Relaxed point defects in SrGa2O4 (P21/c)

Each is one defect in a periodic cell, named by the atoms that it adds and removes. Nearby atoms may have rearranged, and its site needn't be the most stable one. Unless it was free, the lattice is the bulk crystal's, which may come from another functional.

Mn in place of one Ga atom (Ga31MnO64Sr16, charge +1, atomic moments summing to 2.9 μB), loosely relaxed in r2SCAN:
112
Lattice="8.3873 -8.9895 0.0021 -8.3873 -8.9895 -0.0021 -7.6436 0 -10.6633" pbc="T T T"
O -13.89 -9.775 -10.251
O -5.437 -9.722 -10.257
O -5.847 -12.891 -10.222
O -5.865 -3.918 -10.224
O -11.975 -5.969 -9.953
O -6.448 -15.778 -9.877
O -3.592 -5.944 -9.927
O -6.445 -6.789 -9.839
Ga -10.285 -5.352 -9.498
Ga -1.896 -5.328 -9.491
Ga -5.272 -14.457 -9.39
Ga -5.279 -5.458 -9.356
Sr -7.782 -11.597 -9.271
Ga -9.582 -8.415 -9.282
Ga -1.207 -8.404 -9.28
Sr -7.782 -2.585 -9.263
Ga -6.266 -17.47 -9.2
Ga -6.254 -8.486 -9.168
Sr -12.267 -11.357 -9.075
Sr -3.86 -11.348 -9.071
O -7.952 -9.116 -8.758
O 0.428 -9.085 -8.743
O -1.785 -12.767 -8.527
O -10.167 -12.745 -8.523
O -9.692 -6.75 -8.453
O -1.313 -6.737 -8.462
O -10.777 -9.507 -8.39
O -2.371 -9.517 -8.391
O -4.91 -14.026 -7.622
O -5.955 -11.235 -7.564
O -4.9 -4.993 -7.6
O -5.493 -17.233 -7.508
O -5.5 -8.261 -7.478
O -5.981 -2.224 -7.525
O -7.706 -13.566 -7.261
O -7.71 -4.6 -7.252
Sr -3.398 -15.851 -6.99
Sr -3.409 -6.858 -6.953
Ga -9.411 -12.976 -6.83
Ga -1.029 -12.985 -6.836
Sr 0.488 -7.071 -6.79
Ga -6.062 -12.896 -6.737
Sr -7.876 -7.083 -6.741
Ga -6.086 -3.9 -6.713
Ga -10.415 -9.955 -6.63
Ga -2.007 -9.957 -6.626
Ga -5.384 -9.836 -6.509
Ga -5.378 -0.809 -6.533
O -9.267 -11.286 -6.124
O -0.843 -11.295 -6.145
O -3.69 -10.42 -6.035
O -3.716 -1.389 -5.999
O -1.813 -14.261 -5.769
O -9.869 -8.371 -5.801
O -1.402 -8.403 -5.795
O -1.778 -5.28 -5.769
O -5.828 -12.728 -4.921
O -6.251 -9.573 -4.895
O 2.123 -9.408 -4.9
O -5.913 -3.665 -4.897
O -3.954 -7.531 -4.619
O 1.646 -6.698 -4.599
O -4.027 -16.618 -4.542
O -6.807 -6.683 -4.531
Ga -2.259 -8.142 -4.178
Ga -2.226 -17.168 -4.137
Ga -5.642 -8.023 -4.057
Ga -1.593 -14.054 -3.961
Mn 2.738 -7.995 -3.999
Ga -1.575 -5.097 -3.956
Sr -8.149 -10.925 -3.931
Sr 0.208 -10.926 -3.935
Ga -6.635 -4.992 -3.844
Ga 1.782 -4.986 -3.84
Sr -4.235 -11.096 -3.72
Sr -4.215 -2.155 -3.702
O 0.042 -13.402 -3.401
O 0.075 -4.437 -3.428
O -2.116 -9.71 -3.196
O -2.133 -0.749 -3.181
O -1.745 -15.724 -3.135
O -2.747 -12.943 -3.061
O -1.669 -6.753 -3.121
O -2.716 -3.961 -3.068
O 3.223 -8.584 -2.355
O -5.259 -8.498 -2.301
O -6.339 -11.265 -2.226
O 2.043 -11.247 -2.242
O 2.53 -5.26 -2.154
O -5.86 -5.22 -2.162
O -8.067 -8.891 -1.943
O 0.368 -8.852 -1.948
Sr -3.777 -6.649 -1.621
Sr 4.637 -6.623 -1.553
Ga -1.346 -9.468 -1.514
Ga -1.368 -0.519 -1.485
Sr 0.122 -15.391 -1.416
Ga -6.438 -9.593 -1.405
Ga 1.955 -9.607 -1.394
Sr 0.09 -6.368 -1.356
Ga -2.366 -12.499 -1.299
Ga -2.379 -3.526 -1.296
Ga -5.747 -12.659 -1.179
Ga 2.634 -12.643 -1.184
O 4.322 -12.002 -0.756
O -1.182 -11.17 -0.839
O -1.192 -2.212 -0.815
O -4.058 -12.045 -0.718
O -1.8 -14.066 -0.461
O -1.813 -5.082 -0.46
O -2.109 -8.199 -0.435
O 6.238 -8.224 -0.435

Mn in place of one Ga atom (Ga31MnO64Sr16, charge +3, atomic moments summing to 1.1 μB), relaxed in r2SCAN:
112
Lattice="8.3873 -8.9895 0.0021 -8.3873 -8.9895 -0.0021 -7.6436 0 -10.6633" pbc="T T T"
O -13.9 -9.743 -10.264
O -5.405 -9.64 -10.31
O -5.773 -12.864 -10.197
O -5.795 -3.873 -10.165
O -6.464 -15.762 -9.867
O -6.466 -6.753 -9.879
O -11.968 -6.005 -9.848
O -3.588 -5.975 -9.827
Ga -10.27 -5.329 -9.502
Ga -1.889 -5.307 -9.472
Ga -5.276 -14.452 -9.355
Ga -9.567 -8.408 -9.264
Ga -1.195 -8.388 -9.258
Ga -5.293 -5.451 -9.327
Sr -7.743 -2.593 -9.276
Ga -6.284 -17.46 -9.193
Sr -7.736 -11.611 -9.237
Sr -3.801 -11.25 -9.216
Ga -6.278 -8.445 -9.208
Sr -12.226 -11.299 -9.123
O -7.943 -9.15 -8.792
O 0.418 -9.101 -8.725
O -1.814 -12.729 -8.555
O -10.16 -12.715 -8.529
O -9.619 -6.72 -8.486
O -1.25 -6.71 -8.466
O -10.798 -9.434 -8.343
O -2.413 -9.423 -8.312
O -4.99 -14.158 -7.552
O -5.522 -17.242 -7.486
O -5.741 -11.264 -7.54
O -5.551 -8.238 -7.509
O -4.976 -5.082 -7.539
O -5.938 -2.241 -7.537
O -7.743 -4.519 -7.282
O -7.688 -13.479 -7.247
Sr -3.352 -15.897 -7.089
Sr -3.404 -6.894 -7.061
Ga -1.079 -12.985 -6.861
Ga -9.421 -12.958 -6.833
Sr -7.858 -7.01 -6.755
Sr 0.543 -6.971 -6.822
Ga -6.013 -12.907 -6.704
Ga -6.099 -3.902 -6.702
Ga -10.393 -9.94 -6.609
Ga -1.939 -9.866 -6.595
Ga -5.325 -0.834 -6.572
Ga -5.477 -9.778 -6.512
O -9.265 -11.281 -6.113
O -1.012 -11.33 -6.068
O -3.689 -1.362 -5.962
O -1.803 -14.296 -5.792
O -3.699 -9.986 -5.84
O -9.838 -8.353 -5.786
O -1.76 -5.317 -5.813
O -1.229 -8.398 -5.718
O -5.755 -12.752 -4.89
O -6.387 -9.62 -4.919
O 2.2 -9.466 -4.855
O -5.957 -3.643 -4.887
O -3.955 -7.958 -4.815
O -4.058 -16.676 -4.635
O -6.668 -6.666 -4.595
O 1.741 -6.753 -4.456
Ga -2.185 -8.215 -4.155
Ga -10.58 -8.17 -4.139
Ga -5.72 -8.118 -4.07
Mn 2.774 -8.046 -4.084
Ga -1.618 -14.058 -3.984
Ga -1.575 -5.123 -4.004
Sr -8.264 -11 -3.871
Sr 0.125 -11.022 -3.89
Ga -6.617 -5.002 -3.835
Ga 1.864 -4.952 -3.764
Sr -4.209 -2.219 -3.712
Sr -4.264 -11.063 -3.61
O 0.044 -13.493 -3.38
O 0.11 -4.577 -3.446
O -2.128 -9.752 -3.153
O -2.559 -3.843 -3.153
O -1.841 -15.703 -3.121
O -2.696 -12.87 -3.099
O -1.878 -6.735 -3.133
O -2.211 -0.71 -3.147
O 3.02 -8.43 -2.436
O -5.27 -8.552 -2.342
O -6.409 -11.28 -2.207
O 2.02 -11.23 -2.244
O -5.834 -5.22 -2.157
O 2.57 -5.238 -2.09
O -8.104 -8.859 -1.963
O 0.286 -8.846 -1.961
Ga -1.386 -9.518 -1.463
Sr -3.844 -6.726 -1.48
Sr 4.608 -6.636 -1.469
Ga -1.393 -0.513 -1.474
Sr 0.076 -15.368 -1.4
Ga -6.498 -9.594 -1.411
Ga 1.845 -9.608 -1.411
Sr 0.039 -6.382 -1.38
Ga -2.357 -12.499 -1.316
Ga -2.347 -3.522 -1.343
Ga 2.641 -12.635 -1.195
Ga -5.741 -12.627 -1.141
O 4.341 -11.964 -0.873
O -4.046 -11.959 -0.787
O -1.135 -11.215 -0.817
O -1.161 -2.212 -0.835
O -1.863 -14.085 -0.477
O -1.866 -5.096 -0.501
O 6.187 -8.257 -0.401
O -2.155 -8.241 -0.412
